Relaxed structures from a DFT study of CH3CH2CH2C adsorbed on Rh(111)

They can include metastable forms and reference structures, such as a clean host or a free molecule. Learned potentials proposed many of the starting structures, and made any amorphous part.

A slab (C4H7Rh64), relaxed in rev-vdW-DF2 with the first 32 atoms held:
75
Lattice="10.7803 0 0 -5.3901 9.336 0 0 0 25" pbc="T T F"
Rh 0 1.556 6
Rh 2.695 1.556 6
Rh 5.39 1.556 6
Rh 8.085 1.556 6
Rh -1.347 3.89 6
Rh 1.347 3.89 6
Rh 4.043 3.89 6
Rh 6.738 3.89 6
Rh -2.695 6.224 6
Rh 0 6.224 6
Rh 2.695 6.224 6
Rh 5.39 6.224 6
Rh -4.043 8.558 6
Rh -1.348 8.558 6
Rh 1.348 8.558 6
Rh 4.043 8.558 6
Rh 1.347 0.778 8.2
Rh 4.043 0.778 8.2
Rh 6.738 0.778 8.2
Rh 9.433 0.778 8.2
Rh 0 3.112 8.2
Rh 2.695 3.112 8.2
Rh 5.39 3.112 8.2
Rh 8.085 3.112 8.2
Rh -1.347 5.446 8.2
Rh 1.347 5.446 8.2
Rh 4.043 5.446 8.2
Rh 6.738 5.446 8.2
Rh -2.695 7.78 8.2
Rh 0 7.78 8.2
Rh 2.695 7.78 8.2
Rh 5.39 7.78 8.2
Rh -0.003 0.004 10.366
Rh 2.701 0.006 10.37
Rh 5.378 0.006 10.364
Rh 8.078 0.005 10.364
Rh 1.35 2.342 10.365
Rh 4.036 2.339 10.358
Rh 6.727 2.341 10.363
Rh 9.428 2.337 10.371
Rh -0.002 4.67 10.363
Rh 2.689 4.662 10.365
Rh 5.388 4.66 10.37
Rh 8.078 4.67 10.363
Rh -1.352 7.007 10.363
Rh 1.342 7.006 10.369
Rh 4.038 7.002 10.366
Rh 6.73 7.006 10.366
Rh -0.003 1.556 12.537
Rh 8.076 1.56 12.539
Rh -1.357 3.893 12.532
Rh 1.301 3.916 12.528
Rh 6.766 3.911 12.53
Rh -2.703 6.229 12.53
Rh -0.007 6.231 12.531
Rh 2.693 6.227 12.535
Rh 5.379 6.229 12.535
Rh -1.354 8.525 12.53
Rh -4.051 8.566 12.536
Rh 1.34 8.564 12.537
Rh 4.034 8.564 12.531
Rh 2.655 1.543 12.617
Rh 5.424 1.537 12.61
Rh 4.029 3.927 12.62
C 4.046 2.328 13.799
H 4.485 5.05 15.014
C 4.048 2.265 15.297
H 6.045 3.086 15.461
H 4.24 1.212 15.575
H 3.03 2.506 15.661
C 5.076 3.186 15.984
C 4.645 4.647 16.033
H 5.409 5.274 16.516
H 3.699 4.767 16.584
H 5.231 2.81 17.008

A slab (C4H7Rh64), relaxed in rev-vdW-DF2 with the first 32 atoms held:
75
Lattice="10.7803 0 0 -5.3901 9.336 0 0 0 25" pbc="T T F"
Rh 0 1.556 6
Rh 2.695 1.556 6
Rh 5.39 1.556 6
Rh 8.085 1.556 6
Rh -1.347 3.89 6
Rh 1.347 3.89 6
Rh 4.043 3.89 6
Rh 6.738 3.89 6
Rh -2.695 6.224 6
Rh 0 6.224 6
Rh 2.695 6.224 6
Rh 5.39 6.224 6
Rh -4.043 8.558 6
Rh -1.348 8.558 6
Rh 1.348 8.558 6
Rh 4.043 8.558 6
Rh 1.347 0.778 8.2
Rh 4.043 0.778 8.2
Rh 6.738 0.778 8.2
Rh 9.433 0.778 8.2
Rh 0 3.112 8.2
Rh 2.695 3.112 8.2
Rh 5.39 3.112 8.2
Rh 8.085 3.112 8.2
Rh -1.347 5.446 8.2
Rh 1.347 5.446 8.2
Rh 4.043 5.446 8.2
Rh 6.738 5.446 8.2
Rh -2.695 7.78 8.2
Rh 0 7.78 8.2
Rh 2.695 7.78 8.2
Rh 5.39 7.78 8.2
Rh 2.693 0.004 10.366
Rh 5.396 0.004 10.368
Rh 8.074 0.007 10.364
Rh 10.773 0.005 10.365
Rh 1.343 2.337 10.37
Rh 4.045 2.342 10.365
Rh 6.731 2.338 10.357
Rh 9.421 2.341 10.364
Rh -0.006 4.67 10.362
Rh 2.695 4.668 10.365
Rh 5.386 4.662 10.365
Rh 8.084 4.661 10.37
Rh -1.355 7.006 10.366
Rh 1.343 7.006 10.362
Rh 4.038 7.005 10.37
Rh 6.734 7.003 10.365
Rh -0.01 1.561 12.539
Rh 2.691 1.555 12.535
Rh -1.322 3.913 12.53
Rh 1.335 3.893 12.531
Rh 3.997 3.918 12.536
Rh -2.707 6.228 12.536
Rh -0.009 6.229 12.53
Rh 2.687 6.234 12.53
Rh 5.39 6.232 12.533
Rh 1.341 8.525 12.529
Rh -4.051 8.564 12.531
Rh -1.356 8.566 12.537
Rh 4.034 8.566 12.538
Rh 5.35 1.54 12.608
Rh 8.116 1.54 12.615
Rh 6.728 3.931 12.615
C 6.727 2.337 13.796
H 4.459 3.981 14.832
C 6.757 2.304 15.295
H 4.733 1.574 15.545
H 7.272 1.371 15.591
H 7.39 3.139 15.652
C 4.686 3.713 15.887
C 5.376 2.359 15.979
H 5.318 4.522 16.286
H 3.729 3.715 16.428
H 5.525 2.095 17.039

A slab (C4H7Rh64), relaxed in rev-vdW-DF2 with the first 32 atoms held:
75
Lattice="10.7803 0 0 -5.3901 9.336 0 0 0 25" pbc="T T F"
Rh 0 1.556 6
Rh 2.695 1.556 6
Rh 5.39 1.556 6
Rh 8.085 1.556 6
Rh -1.347 3.89 6
Rh 1.347 3.89 6
Rh 4.043 3.89 6
Rh 6.738 3.89 6
Rh -2.695 6.224 6
Rh 0 6.224 6
Rh 2.695 6.224 6
Rh 5.39 6.224 6
Rh -4.043 8.558 6
Rh -1.348 8.558 6
Rh 1.348 8.558 6
Rh 4.043 8.558 6
Rh 1.347 0.778 8.2
Rh 4.043 0.778 8.2
Rh 6.738 0.778 8.2
Rh 9.433 0.778 8.2
Rh 0 3.112 8.2
Rh 2.695 3.112 8.2
Rh 5.39 3.112 8.2
Rh 8.085 3.112 8.2
Rh -1.347 5.446 8.2
Rh 1.347 5.446 8.2
Rh 4.043 5.446 8.2
Rh 6.738 5.446 8.2
Rh -2.695 7.78 8.2
Rh 0 7.78 8.2
Rh 2.695 7.78 8.2
Rh 5.39 7.78 8.2
Rh -0.003 0.004 10.367
Rh 2.701 0.005 10.371
Rh 5.378 0.005 10.363
Rh 8.078 0.004 10.365
Rh 1.35 2.341 10.366
Rh 4.036 2.337 10.357
Rh 6.727 2.341 10.363
Rh 9.428 2.337 10.371
Rh -0.003 4.67 10.363
Rh 2.689 4.662 10.364
Rh 5.389 4.66 10.37
Rh 8.079 4.67 10.364
Rh -1.352 7.007 10.363
Rh 1.343 7.005 10.37
Rh 4.038 7.002 10.366
Rh 6.73 7.006 10.367
Rh -0.002 1.556 12.537
Rh 8.077 1.56 12.538
Rh -1.356 3.893 12.532
Rh 1.303 3.916 12.529
Rh 6.764 3.912 12.531
Rh -2.703 6.23 12.53
Rh -0.007 6.231 12.532
Rh 2.693 6.226 12.537
Rh 5.379 6.228 12.537
Rh -1.353 8.525 12.53
Rh -4.051 8.566 12.537
Rh 1.339 8.564 12.538
Rh 4.035 8.563 12.531
Rh 2.656 1.545 12.619
Rh 5.425 1.536 12.607
Rh 4.031 3.933 12.609
C 4.05 2.337 13.792
C 4.064 2.343 15.287
H 6.19 2.68 15.494
H 5.217 4.155 15.536
H 4.08 1.293 15.639
H 3.114 2.784 15.645
C 5.254 3.111 15.891
C 5.249 3.063 17.415
H 5.315 2.027 17.78
H 4.328 3.505 17.825
H 6.101 3.62 17.828
